Relaxed crystal structures

Cs2BaNb2O7 (C2/m), relaxed in r2SCAN:
{"group": "C2/m", "cell": {"a": 5.794, "b": 5.781, "c": 12.295, "beta": 103.34}, "sites": [["Cs", "4i", 0.1928, 0, 0.3811], ["Ba", "2a", 0, 0, 0], ["Nb", "4i", 0.3927, 0, 0.8217], ["O", "2b", 0, 0.5, 0], ["O", "4i", 0.3402, 0, 0.6686], ["O", "8j", 0.1741, 0.2482, 0.8339]]}

LiBa4Cu3O6 (Im-3m), relaxed in r2SCAN:
{"group": "Im-3m", "cell": {"a": 7.951}, "sites": [["Li", "2a", 0, 0, 0], ["Cu", "6b", 0, 0.5, 0.5], ["Ba", "8c", 0.25, 0.25, 0.25], ["O", "12e", 0.279, 0, 0]]}

Ba2Cu3TaO6 (P63/mcm), relaxed in r2SCAN:
{"group": "P6_3/mcm", "cell": {"a": 6.549, "c": 11.529}, "sites": [["Ta", "2b", 0, 0, 0], ["Ba", "4d", "1/3", "2/3", 0], ["Cu", "6g", 0.248, 0, 0.25], ["O", "12k", 0.2584, 0, 0.0933]]}

RaBaCu4O4 (I-4m2), relaxed in r2SCAN:
{"group": "I-4m2", "cell": {"a": 5.8, "c": 10.097}, "sites": [["Ba", "2a", 0, 0, 0], ["Ra", "2c", 0, 0.5, 0.25], ["Cu", "8i", 0.252, 0, 0.37], ["O", "4e", 0, 0, 0.2612], ["O", "4f", 0, 0.5, 0.5191]]}

BaZnO2 (Pnma), relaxed in r2SCAN:
{"group": "Pnma", "cell": {"a": 6.11, "b": 3.468, "c": 11.97}, "sites": [["Ba", "4c", 0.604, 0.75, 0.151], ["Zn", "4c", 0.0703, 0.25, 0.0885], ["O", "4c", 0.1985, 0.75, 0.0334], ["O", "4c", 0.4003, 0.25, 0.2778]]}
